Relaxed structures from a DFT study of HfCl4 adsorbed on hydroxylated α-Al2O3(1-102), with 4.1 terminal OH and 4.1 bridging OH per nm²

They can include metastable forms and reference structures, such as a clean host or a free molecule. Learned potentials proposed many of the starting structures, and made any amorphous part.

A slab (Al60Cl4H20HfO100), relaxed in r2SCAN+rVV10 with the first 65 atoms held:
185
Lattice="10.7983 0 0 0.6738 11.2722 0 0 0 34" pbc="T T F"
H 9.309 0.597 5
H 5.128 2.852 5.002
H 0.938 5.106 5
H 7.551 7.364 5.001
H 3.372 9.616 5.002
O 9.184 0.006 5.743
O 5 2.26 5.744
O 0.815 4.515 5.743
O 7.428 6.771 5.744
O 3.245 9.024 5.744
H 6.199 1.309 6.363
H 2.016 3.564 6.362
H 8.631 5.818 6.363
H 4.444 8.073 6.362
H 11.059 10.328 6.363
O 6.59 0.655 7.027
O 2.405 2.909 7.026
O 9.019 5.164 7.027
O 4.834 7.418 7.027
O 0.65 9.673 7.026
O 1.938 0.255 7.116
O 8.552 2.51 7.116
O 4.368 4.764 7.116
O 10.981 7.018 7.116
O 6.796 9.273 7.116
Al 8.48 0.653 7.254
Al 4.296 2.907 7.255
Al 10.91 5.162 7.255
Al 6.725 7.416 7.255
Al 2.541 9.671 7.255
Al 1.013 1.689 7.575
Al 7.627 3.944 7.575
Al 3.443 6.198 7.575
Al 10.056 8.452 7.575
Al 5.872 10.707 7.576
O 10.252 0.896 8.113
O 4.387 1.123 8.067
O 6.068 3.151 8.114
O 0.202 3.378 8.067
O 1.883 5.405 8.114
O 6.816 5.633 8.067
O 8.497 7.659 8.114
O 2.631 7.887 8.067
O 4.312 9.914 8.114
O 9.245 10.141 8.067
Al 2.867 0.288 8.807
Al 9.481 2.543 8.807
Al 5.297 4.797 8.807
Al 1.112 7.052 8.807
Al 7.726 9.306 8.807
Al 6.195 1.466 8.877
Al 2.01 3.721 8.877
Al 8.624 5.976 8.878
Al 4.439 8.23 8.877
Al 11.053 10.484 8.877
O 7.992 1.322 9.22
O 1.819 1.793 9.235
O 3.807 3.576 9.22
O 8.433 4.047 9.235
O 10.421 5.831 9.22
O 4.249 6.301 9.235
O 6.236 8.085 9.22
O 10.862 8.556 9.235
O 2.051 10.34 9.22
O 6.678 10.811 9.236
O 10.094 2.154 10.535
O 5.914 4.407 10.537
O 1.728 6.666 10.534
O 8.335 8.919 10.542
O 4.156 11.17 10.541
O 5.493 1.715 10.559
O 1.308 3.977 10.553
O 7.92 6.236 10.561
O 3.739 8.487 10.559
O 10.348 10.74 10.555
Al 8.582 0.923 10.902
Al 1.109 2.057 10.929
Al 4.407 3.17 10.899
Al 7.721 4.311 10.931
Al 11.014 5.431 10.899
Al 3.537 6.568 10.926
Al 6.832 7.697 10.907
Al 10.143 8.826 10.928
Al 2.652 9.949 10.904
Al 5.963 11.079 10.932
O 7.095 0.096 11.644
O 1.235 0.349 11.614
O 2.917 2.344 11.626
O 7.837 2.598 11.618
O 9.523 4.603 11.63
O 3.664 4.856 11.602
O 5.342 6.861 11.631
O 10.271 7.113 11.608
O 1.158 9.114 11.621
O 6.091 9.371 11.625
Al 3.04 0.639 12.335
Al 9.658 2.885 12.302
Al 2.173 4.022 12.327
Al 5.467 5.143 12.302
Al 8.775 6.293 12.335
Al 1.283 7.405 12.295
Al 4.597 8.538 12.339
Al 7.895 9.659 12.338
Al 11.214 10.791 12.333
Al 6.354 1.758 12.364
O 4.852 0.539 12.718
O 9.44 0.97 12.672
O 0.668 2.793 12.691
O 5.269 3.219 12.682
O 7.275 5.061 12.702
O 1.083 5.484 12.666
O 3.091 7.306 12.702
O 7.69 7.747 12.707
O 9.707 9.556 12.702
O 3.512 9.992 12.694
O 2.356 0.903 14.037
O 8.925 3.153 13.98
O 2.773 3.634 13.998
O 4.755 5.409 13.984
O 9.381 5.888 14.02
O 0.572 7.666 13.99
O 5.206 8.145 14.022
O 1.012 10.395 14.003
O 6.934 1.343 14.085
O 7.226 9.945 14.052
Al 0.397 5.733 14.342
Al 8.749 1.223 14.359
Al 1.3 2.394 14.422
Al 4.554 3.466 14.36
Al 7.882 4.637 14.411
Al 3.68 6.87 14.413
Al 7.009 8.033 14.417
Al 10.334 9.174 14.42
Al 2.811 10.285 14.381
Al 5.444 0.135 14.451
O 10.552 1.575 15.114
O 6.37 3.838 15.126
O 0.494 4.065 15.096
O 2.938 8.567 15.141
O 9.552 10.818 15.119
O 4.715 1.8 15.165
O 2.171 6.075 15.151
O 7.128 6.325 15.173
O 8.811 8.286 15.183
O 4.613 10.583 15.193
Al 9.758 3.242 15.634
Al 5.556 5.505 15.648
Al 1.37 7.773 15.653
Al 3.152 1.035 15.835
Al 4.737 8.74 15.828
Al 8.08 9.955 15.786
Al 8.929 6.512 15.869
Al 6.482 2.109 15.998
Al 2.26 4.296 15.985
Al 11.289 11.085 15.962
O 2.15 2.475 16.088
O 8.818 4.67 16.094
O 4.604 6.919 16.081
O 11.251 9.212 16.102
O 8.363 2.02 16.183
O 4.163 4.286 16.193
O 10.78 6.553 16.198
O 6.535 8.925 16.236
O 2.359 11.047 16.171
O 6.33 0.155 16.294
H 8.833 1.403 16.867
H 4.597 3.677 16.88
H 0.382 5.9 16.87
H 2.632 10.47 16.905
O 10.043 0.613 17.451
O 5.929 2.908 17.481
O 1.55 4.982 17.472
O 4.29 9.303 17.534
O 8.375 6.676 17.688
Cl 3.736 0.841 18.045
H 8.104 5.81 18.02
Cl 8.735 9.677 17.959
Hf 6.195 10.267 17.962
H 7.832 7.37 18.121
H 4.228 8.54 18.126
H 9.765 0.089 18.205
H 5.85 2.414 18.303
H 1.473 4.452 18.266
Cl 6.223 8.269 19.444
Cl 6.296 0.373 19.78

A slab (Al60Cl4H20HfO100), relaxed in r2SCAN+rVV10 with the first 65 atoms held:
185
Lattice="10.7983 0 0 0.6738 11.2722 0 0 0 34" pbc="T T F"
H 9.309 0.597 5
H 5.128 2.852 5.002
H 0.938 5.106 5
H 7.551 7.364 5.001
H 3.372 9.616 5.002
O 9.184 0.006 5.743
O 5 2.26 5.744
O 0.815 4.515 5.743
O 7.428 6.771 5.744
O 3.245 9.024 5.744
H 6.199 1.309 6.363
H 2.016 3.564 6.362
H 8.631 5.818 6.363
H 4.444 8.073 6.362
H 11.059 10.328 6.363
O 6.59 0.655 7.027
O 2.405 2.909 7.026
O 9.019 5.164 7.027
O 4.834 7.418 7.027
O 0.65 9.673 7.026
O 1.938 0.255 7.116
O 8.552 2.51 7.116
O 4.368 4.764 7.116
O 10.981 7.018 7.116
O 6.796 9.273 7.116
Al 8.48 0.653 7.254
Al 4.296 2.907 7.255
Al 10.91 5.162 7.255
Al 6.725 7.416 7.255
Al 2.541 9.671 7.255
Al 1.013 1.689 7.575
Al 7.627 3.944 7.575
Al 3.443 6.198 7.575
Al 10.056 8.452 7.575
Al 5.872 10.707 7.576
O 10.252 0.896 8.113
O 4.387 1.123 8.067
O 6.068 3.151 8.114
O 0.202 3.378 8.067
O 1.883 5.405 8.114
O 6.816 5.633 8.067
O 8.497 7.659 8.114
O 2.631 7.887 8.067
O 4.312 9.914 8.114
O 9.245 10.141 8.067
Al 2.867 0.288 8.807
Al 9.481 2.543 8.807
Al 5.297 4.797 8.807
Al 1.112 7.052 8.807
Al 7.726 9.306 8.807
Al 6.195 1.466 8.877
Al 2.01 3.721 8.877
Al 8.624 5.976 8.878
Al 4.439 8.23 8.877
Al 11.053 10.484 8.877
O 7.992 1.322 9.22
O 1.819 1.793 9.235
O 3.807 3.576 9.22
O 8.433 4.047 9.235
O 10.421 5.831 9.22
O 4.249 6.301 9.235
O 6.236 8.085 9.22
O 10.862 8.556 9.235
O 2.051 10.34 9.22
O 6.678 10.811 9.236
O 10.096 2.149 10.536
O 5.911 4.402 10.537
O 1.726 6.665 10.534
O 8.336 8.924 10.542
O 4.157 11.172 10.539
O 5.493 1.715 10.56
O 1.309 3.978 10.553
O 7.92 6.239 10.557
O 3.739 8.487 10.558
O 10.349 10.737 10.56
Al 8.587 0.922 10.905
Al 1.109 2.057 10.93
Al 4.405 3.174 10.898
Al 7.721 4.311 10.931
Al 11.015 5.434 10.899
Al 3.534 6.568 10.928
Al 6.833 7.699 10.905
Al 10.144 8.828 10.929
Al 2.65 9.945 10.905
Al 5.963 11.075 10.928
O 1.235 0.347 11.619
O 2.919 2.345 11.625
O 7.838 2.594 11.612
O 9.524 4.602 11.615
O 3.664 4.853 11.605
O 5.343 6.858 11.626
O 10.273 7.118 11.606
O 1.157 9.115 11.634
O 6.093 9.374 11.63
O 7.096 0.094 11.651
Al 3.039 0.64 12.325
Al 6.357 1.761 12.346
Al 9.66 2.888 12.301
Al 2.166 4.029 12.328
Al 5.465 5.144 12.305
Al 8.78 6.294 12.326
Al 1.28 7.401 12.31
Al 4.598 8.531 12.342
Al 7.894 9.659 12.347
Al 11.215 10.788 12.346
O 4.853 0.542 12.714
O 9.444 0.965 12.687
O 0.673 2.791 12.689
O 5.272 3.216 12.692
O 7.272 5.058 12.69
O 1.075 5.486 12.675
O 3.088 7.298 12.696
O 7.692 7.756 12.695
O 9.706 9.558 12.716
O 3.521 9.994 12.686
O 2.384 0.903 14.035
O 8.94 3.172 13.956
O 2.764 3.635 13.999
O 4.741 5.395 13.997
O 9.375 5.89 13.996
O 0.563 7.662 14.009
O 5.194 8.13 14.012
O 1.031 10.397 14.022
O 6.941 1.34 14.071
O 7.205 9.941 14.089
Al 5.422 0.126 14.429
Al 8.781 1.223 14.397
Al 1.308 2.392 14.419
Al 4.537 3.472 14.357
Al 7.918 4.682 14.402
Al 0.358 5.742 14.354
Al 3.691 6.902 14.422
Al 6.981 8.009 14.382
Al 10.3 9.137 14.438
Al 2.858 10.271 14.379
O 10.595 1.549 15.113
O 0.481 4.062 15.106
O 7.118 6.314 15.107
O 2.932 8.556 15.103
O 9.562 10.803 15.15
O 4.742 1.81 15.185
O 6.376 3.859 15.158
O 2.16 6.079 15.172
O 8.794 8.304 15.194
O 4.646 10.573 15.204
Al 9.72 3.239 15.636
Al 5.572 5.526 15.64
Al 1.378 7.77 15.683
Al 3.156 1.02 15.834
Al 6.611 2.133 15.809
Al 8.061 9.942 15.817
Al 11.389 11.036 15.836
Al 2.212 4.31 15.976
Al 8.854 6.523 16.02
Al 4.659 8.754 16.004
O 8.407 2.021 16.12
O 2.165 2.475 16.085
O 8.808 4.682 16.088
O 4.609 6.913 16.092
O 11.246 9.208 16.114
O 4.144 4.291 16.207
O 10.747 6.565 16.245
O 6.541 8.772 16.243
O 2.415 11.024 16.189
O 6.378 0.17 16.299
H 4.389 3.65 16.895
H 11.146 5.902 16.897
H 6.918 8.077 16.89
H 2.801 10.341 16.864
H 9.353 1.127 17.162
O 10.138 0.562 17.461
O 1.543 4.952 17.494
O 7.936 6.966 17.481
O 3.758 9.263 17.453
O 6.142 2.438 17.57
H 6.795 2.981 18.028
Cl 3.733 1.001 18.122
Cl 8.664 9.877 18.092
H 10.466 11.237 18.141
Hf 6.164 0.4 18.336
H 1.454 4.394 18.267
H 8.332 7.221 18.314
H 4.161 9.424 18.311
Cl 7.643 1.436 19.881
Cl 5.921 10.082 19.869

A slab (Al60Cl4H20HfO100), relaxed in r2SCAN+rVV10 with the first 65 atoms held:
185
Lattice="10.7983 0 0 0.6738 11.2722 0 0 0 34" pbc="T T F"
H 9.309 0.597 5
H 5.128 2.852 5.002
H 0.938 5.106 5
H 7.551 7.364 5.001
H 3.372 9.616 5.002
O 9.184 0.006 5.743
O 5 2.26 5.744
O 0.815 4.515 5.743
O 7.428 6.771 5.744
O 3.245 9.024 5.744
H 6.199 1.309 6.363
H 2.016 3.564 6.362
H 8.631 5.818 6.363
H 4.444 8.073 6.362
H 11.059 10.328 6.363
O 6.59 0.655 7.027
O 2.405 2.909 7.026
O 9.019 5.164 7.027
O 4.834 7.418 7.027
O 0.65 9.673 7.026
O 1.938 0.255 7.116
O 8.552 2.51 7.116
O 4.368 4.764 7.116
O 10.981 7.018 7.116
O 6.796 9.273 7.116
Al 8.48 0.653 7.254
Al 4.296 2.907 7.255
Al 10.91 5.162 7.255
Al 6.725 7.416 7.255
Al 2.541 9.671 7.255
Al 1.013 1.689 7.575
Al 7.627 3.944 7.575
Al 3.443 6.198 7.575
Al 10.056 8.452 7.575
Al 5.872 10.707 7.576
O 10.252 0.896 8.113
O 4.387 1.123 8.067
O 6.068 3.151 8.114
O 0.202 3.378 8.067
O 1.883 5.405 8.114
O 6.816 5.633 8.067
O 8.497 7.659 8.114
O 2.631 7.887 8.067
O 4.312 9.914 8.114
O 9.245 10.141 8.067
Al 2.867 0.288 8.807
Al 9.481 2.543 8.807
Al 5.297 4.797 8.807
Al 1.112 7.052 8.807
Al 7.726 9.306 8.807
Al 6.195 1.466 8.877
Al 2.01 3.721 8.877
Al 8.624 5.976 8.878
Al 4.439 8.23 8.877
Al 11.053 10.484 8.877
O 7.992 1.322 9.22
O 1.819 1.793 9.235
O 3.807 3.576 9.22
O 8.433 4.047 9.235
O 10.421 5.831 9.22
O 4.249 6.301 9.235
O 6.236 8.085 9.22
O 10.862 8.556 9.235
O 2.051 10.34 9.22
O 6.678 10.811 9.236
O 10.095 2.154 10.534
O 5.913 4.408 10.536
O 1.729 6.667 10.535
O 8.335 8.921 10.541
O 4.155 11.169 10.542
O 5.493 1.714 10.559
O 1.309 3.977 10.552
O 7.921 6.237 10.559
O 3.739 8.487 10.561
O 10.348 10.739 10.555
Al 8.582 0.922 10.902
Al 1.109 2.056 10.929
Al 4.407 3.171 10.899
Al 7.719 4.31 10.93
Al 11.016 5.432 10.898
Al 3.538 6.57 10.927
Al 6.832 7.698 10.905
Al 10.143 8.827 10.928
Al 2.652 9.948 10.904
Al 5.962 11.079 10.932
O 7.094 0.095 11.646
O 1.235 0.348 11.616
O 2.916 2.343 11.625
O 7.836 2.597 11.616
O 9.525 4.603 11.628
O 3.664 4.857 11.602
O 5.342 6.863 11.634
O 10.273 7.114 11.607
O 1.158 9.114 11.624
O 6.091 9.371 11.629
Al 3.039 0.638 12.336
Al 9.658 2.884 12.299
Al 2.173 4.023 12.325
Al 5.465 5.144 12.304
Al 8.778 6.29 12.329
Al 1.284 7.406 12.3
Al 4.598 8.537 12.347
Al 7.895 9.661 12.339
Al 11.215 10.79 12.335
Al 6.352 1.759 12.363
O 4.851 0.538 12.717
O 9.439 0.967 12.67
O 0.667 2.793 12.688
O 5.266 3.22 12.68
O 7.276 5.06 12.697
O 1.085 5.486 12.665
O 3.092 7.308 12.709
O 7.693 7.747 12.697
O 9.705 9.557 12.703
O 3.513 9.991 12.698
O 2.356 0.901 14.038
O 8.924 3.148 13.973
O 2.769 3.635 13.996
O 4.752 5.413 13.987
O 9.385 5.894 14.012
O 0.57 7.664 13.999
O 5.211 8.149 14.035
O 1.01 10.392 14.007
O 6.933 1.34 14.082
O 7.217 9.937 14.064
Al 0.396 5.731 14.338
Al 8.748 1.222 14.357
Al 1.298 2.395 14.42
Al 4.549 3.469 14.36
Al 7.88 4.63 14.404
Al 3.68 6.873 14.426
Al 7.018 8.025 14.394
Al 10.329 9.175 14.423
Al 2.812 10.28 14.386
Al 5.442 0.137 14.451
O 10.549 1.575 15.108
O 6.367 3.836 15.112
O 0.493 4.068 15.095
O 9.548 10.82 15.126
O 4.709 1.799 15.158
O 2.163 6.078 15.163
O 7.122 6.326 15.154
O 8.807 8.293 15.169
O 2.939 8.563 15.151
O 4.621 10.579 15.201
Al 9.755 3.244 15.632
Al 5.558 5.496 15.655
Al 1.364 7.774 15.663
Al 3.148 1.038 15.832
Al 8.077 9.956 15.8
Al 8.922 6.491 15.86
Al 4.745 8.741 15.851
Al 6.478 2.116 15.99
Al 2.261 4.295 15.989
Al 11.29 11.089 15.964
O 2.144 2.475 16.085
O 8.816 4.67 16.069
O 4.615 6.919 16.093
O 11.246 9.214 16.11
O 8.357 2.023 16.18
O 4.16 4.283 16.19
O 10.762 6.56 16.237
O 2.362 11.044 16.169
O 6.323 0.16 16.288
O 6.552 8.907 16.305
H 8.826 1.414 16.868
H 4.612 3.671 16.879
H 0.381 5.885 16.882
H 2.644 10.467 16.901
O 10.063 0.635 17.449
H 7.378 7.55 17.351
O 5.89 2.918 17.452
O 1.542 4.976 17.476
O 8.103 6.901 17.526
O 4.28 9.344 17.529
Cl 8.736 9.755 18.002
Hf 6.173 10.36 18.003
Cl 3.695 0.879 18.063
H 9.803 0.133 18.223
H 8.605 7.31 18.246
H 4.206 8.623 18.169
H 5.867 2.465 18.301
H 1.448 4.433 18.259
Cl 6.122 8.547 19.624
Cl 6.348 0.582 19.702

A slab (Al60H20O100), relaxed in r2SCAN+rVV10 with the first 65 atoms held:
180
Lattice="10.7983 0 0 0.6738 11.2722 0 0 0 30" pbc="T T F"
H 9.309 0.597 5
H 5.128 2.852 5.002
H 0.938 5.106 5
H 7.551 7.364 5.001
H 3.372 9.616 5.002
O 9.184 0.006 5.743
O 5 2.26 5.744
O 0.815 4.515 5.743
O 7.428 6.771 5.744
O 3.245 9.024 5.744
H 6.199 1.309 6.363
H 2.016 3.564 6.362
H 8.631 5.818 6.363
H 4.444 8.073 6.362
H 11.059 10.328 6.363
O 6.59 0.655 7.027
O 2.405 2.909 7.026
O 9.019 5.164 7.027
O 4.834 7.418 7.027
O 0.65 9.673 7.026
O 1.938 0.255 7.116
O 8.552 2.51 7.116
O 4.368 4.764 7.116
O 10.981 7.018 7.116
O 6.796 9.273 7.116
Al 8.48 0.653 7.254
Al 4.296 2.907 7.255
Al 10.91 5.162 7.255
Al 6.725 7.416 7.255
Al 2.541 9.671 7.255
Al 1.013 1.689 7.575
Al 7.627 3.944 7.575
Al 3.443 6.198 7.575
Al 10.056 8.452 7.575
Al 5.872 10.707 7.576
O 10.252 0.896 8.113
O 4.387 1.123 8.067
O 6.068 3.151 8.114
O 0.202 3.378 8.067
O 1.883 5.405 8.114
O 6.816 5.633 8.067
O 8.497 7.659 8.114
O 2.631 7.887 8.067
O 4.312 9.914 8.114
O 9.245 10.141 8.067
Al 2.867 0.288 8.807
Al 9.481 2.543 8.807
Al 5.297 4.797 8.807
Al 1.112 7.052 8.807
Al 7.726 9.306 8.807
Al 6.195 1.466 8.877
Al 2.01 3.721 8.877
Al 8.624 5.976 8.878
Al 4.439 8.23 8.877
Al 11.053 10.484 8.877
O 7.992 1.322 9.22
O 1.819 1.793 9.235
O 3.807 3.576 9.22
O 8.433 4.047 9.235
O 10.421 5.831 9.22
O 4.249 6.301 9.235
O 6.236 8.085 9.22
O 10.862 8.556 9.235
O 2.051 10.34 9.22
O 6.678 10.811 9.236
O 10.096 2.154 10.537
O 5.911 4.408 10.538
O 1.726 6.663 10.537
O 8.34 8.917 10.537
O 4.155 11.172 10.537
O 5.492 1.722 10.558
O 1.308 3.976 10.558
O 7.921 6.231 10.558
O 3.737 8.485 10.557
O 10.351 10.739 10.558
Al 8.588 0.925 10.901
Al 1.106 2.06 10.93
Al 4.403 3.179 10.901
Al 7.72 4.314 10.93
Al 11.017 5.434 10.901
Al 3.535 6.569 10.93
Al 6.832 7.688 10.901
Al 10.149 8.823 10.931
Al 2.647 9.942 10.901
Al 5.964 11.078 10.931
O 7.097 0.094 11.631
O 1.232 0.348 11.611
O 2.913 2.348 11.63
O 7.845 2.603 11.611
O 9.526 4.603 11.63
O 3.661 4.857 11.611
O 5.342 6.857 11.63
O 10.274 7.111 11.611
O 1.157 9.112 11.63
O 6.09 9.366 11.611
Al 3.039 0.636 12.311
Al 6.355 1.772 12.341
Al 9.653 2.891 12.311
Al 2.171 4.026 12.341
Al 5.468 5.145 12.311
Al 8.784 6.281 12.341
Al 1.284 7.4 12.311
Al 4.6 8.535 12.341
Al 7.897 9.654 12.311
Al 11.213 10.79 12.341
O 4.847 0.542 12.705
O 9.45 0.975 12.684
O 0.663 2.797 12.705
O 5.266 3.229 12.684
O 7.276 5.051 12.705
O 1.081 5.483 12.684
O 3.092 7.306 12.705
O 7.695 7.738 12.685
O 9.706 9.56 12.705
O 3.51 9.992 12.684
O 2.325 0.904 14.005
O 6.952 1.377 14.023
O 8.938 3.159 14.005
O 2.767 3.631 14.023
O 4.754 5.413 14.005
O 9.381 5.886 14.023
O 0.569 7.667 14.005
O 5.196 8.14 14.023
O 7.183 9.922 14.005
O 1.012 10.394 14.023
Al 5.461 0.152 14.436
Al 8.748 1.23 14.365
Al 1.276 2.407 14.436
Al 4.563 3.484 14.365
Al 7.89 4.661 14.436
Al 0.378 5.739 14.365
Al 3.706 6.916 14.436
Al 6.992 7.993 14.365
Al 10.319 9.17 14.436
Al 2.807 10.248 14.365
O 4.69 1.8 15.129
O 0.506 4.055 15.129
O 7.119 6.309 15.129
O 2.935 8.564 15.129
O 9.549 10.818 15.129
O 10.556 1.573 15.177
O 6.371 3.828 15.176
O 2.186 6.082 15.176
O 8.8 8.337 15.177
O 4.615 10.591 15.176
Al 3.131 1.007 15.665
Al 9.745 3.262 15.665
Al 5.56 5.516 15.665
Al 1.376 7.771 15.665
Al 7.989 10.025 15.666
Al 6.461 2.044 15.988
Al 2.277 4.298 15.988
Al 8.891 6.553 15.988
Al 4.706 8.807 15.988
Al 11.32 11.062 15.988
O 6.391 0.187 16.125
O 2.206 2.441 16.125
O 8.82 4.696 16.125
O 4.635 6.95 16.125
O 11.249 9.205 16.125
O 8.352 2.042 16.215
O 4.168 4.296 16.215
O 10.781 6.551 16.215
O 6.596 8.805 16.215
O 2.412 11.06 16.215
H 8.741 1.388 16.879
H 4.556 3.643 16.879
H 0.372 5.897 16.879
H 6.985 8.151 16.879
H 2.801 10.406 16.879
O 9.943 0.435 17.5
O 5.759 2.689 17.5
O 1.575 4.944 17.5
O 8.189 7.198 17.5
O 4.003 9.453 17.499
H 5.635 2.097 18.242
H 1.451 4.352 18.242
H 8.061 6.606 18.241
H 3.879 8.861 18.242
H 10.493 11.115 18.242
